Relaxed structures: R-3m Ba3As2O8(01-15) on I-42d AgInS2(103)

1 cell of Ba3As2O8(01-15) on 1 of AgInS2(103), with [2-1-10] along [010]; the film is strained by +2.2% and −4.2% in the plane and +1.3% along its normal. The learned potential PET-MAD placed the film on the substrate, for up to three pairs of terminations. DFT then relaxed up to 6 Å on each side of the interface, with the rest of the substrate held and the rest of the film rigid, and the same atoms of each slab alone.

The interface (14 Ag, 12 As, 18 Ba, 14 In, 48 O and 28 S atoms), relaxed in r2SCAN+rVV10:
134
Lattice="5.8769 0 0 -2.9384 10.4511 0 0 0 56" pbc="T T F"
S 4.721 3.719 7.376
S 1.547 10.015 7.872
Ag 3.026 5.101 8.229
Ag 3.476 1.804 8.436
In 0.421 8.437 9.181
In -0.067 4.017 9.501
S 1.297 6.155 9.463
S 1.451 2.081 9.977
Ag 5.552 0.11 10.085
S -1.445 8.672 10.75
Ag 3.158 6.532 11.27
S 4.449 4.409 11.562
In 2.888 2.525 11.941
S 4.377 0.564 12.317
In 0 9.047 12.75
S 1.469 7.104 13.177
Ag 0 5.061 13.539
S 1.529 3.067 13.934
Ag 0 1.074 14.328
S -1.469 9.482 14.691
In 2.938 7.539 15.117
S -1.529 5.546 15.512
In 2.938 3.553 15.907
S 4.408 1.61 16.334
Ag 0 10.018 16.696
S 1.529 8.024 17.09
Ag 0 6.031 17.485
S 1.469 3.987 17.848
In 0 2.045 18.274
S 1.409 0.052 18.669
In 2.938 8.51 19.064
S -1.469 6.567 19.491
Ag 2.938 4.523 19.853
S 4.468 2.53 20.247
Ag 2.938 0.537 20.642
S 1.469 8.944 21.004
In 0 7.002 21.431
S 1.409 5.009 21.826
In 0 3.016 22.22
S 1.469 1.073 22.647
Ag 2.938 9.48 23.01
S -1.409 7.487 23.404
Ag 2.843 5.574 23.831
S 4.319 3.496 24.067
In 2.956 1.493 24.549
S 1.43 9.974 24.981
In -0.08 8.084 25.446
Ag 0.056 4.079 25.893
S 1.454 6.161 25.865
S 1.398 2.006 26.396
Ag -2.857 10.36 27.081
S -1.35 8.376 27.587
In 3.045 6.428 27.697
S 4.468 4.463 27.958
In 3.075 2.446 28.128
S 4.063 0.328 28.663
O 2.186 6.342 29.681
O 1.716 2.846 29.844
O 2.868 8.824 30.605
O 4.331 3.011 30.697
Ba 0.117 4.894 30.933
Ba -0.155 9.042 30.859
As 2.713 7.222 31.06
Ba -0.115 0.888 31.209
As 2.778 2.694 31.183
O 2.646 1.093 31.705
O -1.705 6.707 31.735
O 1.419 6.988 32.135
O 2.232 3.726 32.384
O -0.295 2.254 33.326
O -1.732 9.706 33.338
O 1.35 9.776 33.295
O -0.25 5.007 33.779
Ba 2.744 5.387 34.259
As 2.728 9.557 34.258
Ba 2.729 1.242 34.435
Ba -0.183 7.645 34.424
As -0.226 3.457 34.483
O 2.706 7.97 34.862
O 1.168 3.28 35.442
O 4.257 3.284 35.441
O 5.651 0.172 35.572
O -0.228 9.287 36.422
O -1.62 6.181 36.55
O 1.168 6.18 36.551
O 2.716 1.433 37.13
Ba -0.226 1.793 37.545
As -0.226 5.961 37.506
Ba 2.713 8.138 37.633
Ba 2.712 4.034 37.717
As -0.226 10.315 37.758
O -0.228 4.393 38.133
O -1.62 10.1 38.714
O 1.168 10.095 38.714
O -0.226 6.987 38.844
O 2.71 5.652 39.694
O 1.319 2.545 39.822
O 4.106 2.544 39.823
O 2.716 8.248 40.402
As 2.712 2.326 40.778
Ba -0.226 8.608 40.817
Ba -0.225 4.502 40.905
Ba 5.651 0.398 40.989
As 2.713 6.679 41.031
O 2.711 0.757 41.406
O -1.77 6.459 41.986
O 1.318 6.464 41.986
O 2.712 3.352 42.117
O -0.228 2.016 42.966
O -1.771 9.36 43.095
O 1.319 9.361 43.094
O -0.197 4.663 43.673
Ba 2.731 5.023 44.013
As 2.71 9.174 44.05
Ba 2.707 0.863 44.205
As -0.232 3.078 44.275
Ba -0.208 7.25 44.36
O 2.697 7.616 44.728
O 4.24 2.848 45.195
O 1.159 2.873 45.236
O 2.679 10.309 45.292
O -0.421 9.037 46.169
O 4.246 5.615 46.258
O 1.114 5.838 46.69
O 2.773 1.174 47.085
Ba 2.645 3.697 47.324
Ba -0.26 1.28 47.381
As -0.384 5.484 47.445
Ba 2.914 7.828 47.498
As -0.237 9.971 47.58
O -0.293 3.86 47.971
O 1.235 9.678 48.321
O -1.645 9.871 48.485
O -0.853 6.551 48.629

The strained slab of R-3m Ba3As2O8(01-15) alone (12 As, 18 Ba and 48 O atoms), relaxed in r2SCAN+rVV10:
78
Lattice="5.8769 0 0 -2.9384 10.4511 0 0 0 32" pbc="T T F"
O 2.109 6.074 6.658
O 1.29 2.772 6.798
O 4.168 2.953 6.952
O 2.635 8.764 7.312
As 2.7 2.662 7.696
Ba -0.033 4.808 7.794
As 2.555 7.144 7.844
Ba 5.614 0.9 7.899
Ba -0.297 8.932 7.939
O 2.768 1.007 8.188
O -1.827 6.802 8.609
O 1.302 7.015 9.021
O 2.524 3.591 9.111
O -0.264 2.333 9.984
O -1.788 9.762 10.035
O 1.301 9.79 10.071
O -0.239 5.022 10.548
Ba 2.722 5.386 10.922
As 2.701 9.56 10.998
Ba 2.703 1.323 11.068
As -0.232 3.466 11.225
Ba -0.216 7.617 11.258
O 2.731 7.979 11.602
O 1.164 3.277 12.177
O 4.252 3.281 12.176
O 5.647 0.169 12.307
O -0.232 9.285 13.156
O -1.624 6.178 13.284
O 1.163 6.177 13.285
O 2.712 1.43 13.864
As -0.231 5.959 14.241
Ba -0.231 1.79 14.279
Ba 2.709 8.135 14.367
Ba 2.708 4.031 14.452
As -0.23 10.312 14.493
O -0.232 4.39 14.868
O -1.625 10.097 15.448
O 1.164 10.092 15.449
O -0.23 6.985 15.579
O 2.706 5.649 16.428
O 1.314 2.543 16.556
O 4.102 2.542 16.557
O 2.712 8.245 17.136
As 2.708 2.323 17.513
Ba -0.229 4.5 17.64
Ba -0.231 8.606 17.551
Ba 5.647 0.396 17.724
As 2.709 6.677 17.765
O 2.707 0.754 18.14
O -1.775 6.457 18.721
O 1.314 6.461 18.72
O 2.708 3.349 18.851
O -0.232 2.013 19.7
O -1.775 9.357 19.829
O 1.314 9.358 19.828
O -0.202 4.66 20.407
Ba 2.727 5.02 20.748
As 2.706 9.172 20.785
Ba 2.703 0.86 20.94
As -0.236 3.076 21.01
Ba -0.212 7.247 21.095
O 2.693 7.613 21.462
O 4.236 2.846 21.93
O 1.155 2.87 21.97
O 2.675 10.306 22.026
O -0.425 9.035 22.904
O 4.242 5.613 22.993
O 1.11 5.836 23.424
O 2.769 1.171 23.82
Ba -0.264 1.278 24.116
Ba 2.641 3.694 24.058
As -0.388 5.481 24.179
Ba 2.909 7.826 24.233
As -0.241 9.968 24.315
O -0.298 3.857 24.705
O 1.231 9.675 25.055
O -1.649 9.868 25.22
O -0.857 6.548 25.363

The interface (14 Ag, 12 As, 18 Ba, 14 In, 48 O and 28 S atoms), relaxed in r2SCAN+rVV10:
134
Lattice="5.8769 0 0 -2.9384 10.4511 0 0 0 56" pbc="T T F"
S 1.687 5.009 7.194
S 1.336 1.138 8.247
In 0.487 3.474 8.435
Ag 2.468 5.723 9.369
S -1.583 7.694 9.353
In -2.632 9.854 9.555
S 4.49 3.738 10.011
Ag 2.836 1.82 10.191
S 1.237 10.121 10.888
In -0.026 7.966 11.223
S 1.448 6.047 11.653
In -0.034 4.077 12.034
S 1.491 2.157 12.415
Ag 0.004 0.099 12.743
S -1.409 8.562 13.217
Ag 2.938 6.568 13.611
S 4.408 4.524 13.974
In 2.938 2.582 14.401
S 4.347 0.589 14.795
In 0 9.047 15.19
S 1.469 7.104 15.617
Ag 0 5.061 15.979
S 1.529 3.067 16.374
Ag 0 1.074 16.768
S -1.469 9.482 17.131
In 2.938 7.539 17.558
S -1.529 5.546 17.952
In 2.938 3.553 18.347
S 4.408 1.61 18.774
Ag 0 10.018 19.136
S 1.529 8.024 19.531
Ag 0 6.031 19.925
S 1.469 3.987 20.288
In 0 2.045 20.714
S 1.409 0.052 21.109
In 2.938 8.51 21.504
S -1.469 6.567 21.93
Ag 2.938 4.523 22.293
S 4.468 2.53 22.687
Ag 2.938 0.537 23.082
S 1.469 8.944 23.444
In 0 7.002 23.871
S 1.442 5.035 24.256
In 0.007 3.052 24.624
S 1.415 1.075 25.01
Ag -2.59 9.229 25.228
S -1.22 7.352 26.075
S 4.259 3.517 26.417
Ag 2.74 5.619 26.361
In 2.901 1.502 26.938
S 1.396 9.921 26.941
In 0.453 7.907 27.94
Ag 0.216 3.93 27.958
Ag 5.665 0.728 28.462
S 1.62 5.894 28.569
S 1.686 2.099 28.944
O 0.14 8.492 30.054
O 4.348 1.013 30.365
O 2.977 8.633 30.405
O 4.526 3.871 30.733
As 1.498 8.376 31.138
Ba 1.52 4.176 31.306
Ba -1.472 6.493 31.33
Ba 1.707 0.065 31.364
As 4.474 2.31 31.41
O 1.45 6.782 31.732
O 0.014 2.11 32.35
O 3.103 2.203 32.434
O 1.172 9.355 32.471
O -1.531 8.046 33.391
O -0.067 5.018 33.483
O 3.048 5.037 33.47
O 1.48 0.259 34.044
Ba 4.436 0.619 34.427
As 4.424 4.79 34.434
Ba 1.481 6.975 34.538
Ba 1.491 2.861 34.659
As -1.465 9.138 34.673
O 4.422 3.213 35.044
O -0.071 8.946 35.621
O 3.017 8.951 35.62
O -1.466 5.839 35.751
O 1.471 4.503 36.601
O 0.079 1.396 36.729
O 2.867 1.395 36.73
O 1.477 7.099 37.309
As 1.473 1.177 37.685
Ba -1.466 7.46 37.724
Ba 4.412 3.353 37.812
As 1.473 5.531 37.937
Ba 1.473 9.7 37.896
O -1.467 10.059 38.312
O 0.079 5.315 38.892
O 2.867 5.311 38.893
O 1.473 2.203 39.023
O 4.409 0.867 39.873
O 0.079 8.212 40.001
O 2.867 8.211 40.002
O 4.415 3.463 40.581
Ba 1.473 3.824 40.996
As 1.473 7.992 40.957
Ba -1.465 10.169 41.084
As 4.412 1.895 41.209
Ba -1.465 6.065 41.168
O 1.472 6.423 41.584
O -0.071 1.675 42.165
O 3.017 1.679 42.165
O 1.473 9.018 42.295
O -1.468 7.683 43.145
O -0.072 4.575 43.274
O 3.018 4.576 43.273
O -1.437 10.329 43.852
Ba 4.43 0.238 44.192
As 4.409 4.39 44.229
Ba 1.468 6.529 44.384
Ba 1.491 2.465 44.539
As -1.472 8.745 44.454
O 4.396 2.831 44.907
O -0.081 8.539 45.415
O 3.001 8.515 45.374
O -1.499 5.524 45.471
O 1.278 4.253 46.348
O 0.068 0.831 46.437
O 2.813 1.054 46.869
O 1.533 6.84 47.264
Ba 1.406 9.363 47.503
As 1.315 0.699 47.624
Ba -1.499 6.947 47.56
Ba 4.613 3.044 47.677
As 1.462 5.186 47.759
O -1.533 9.527 48.15
O 2.934 4.894 48.5
O 0.054 5.087 48.664
O 0.846 1.766 48.807
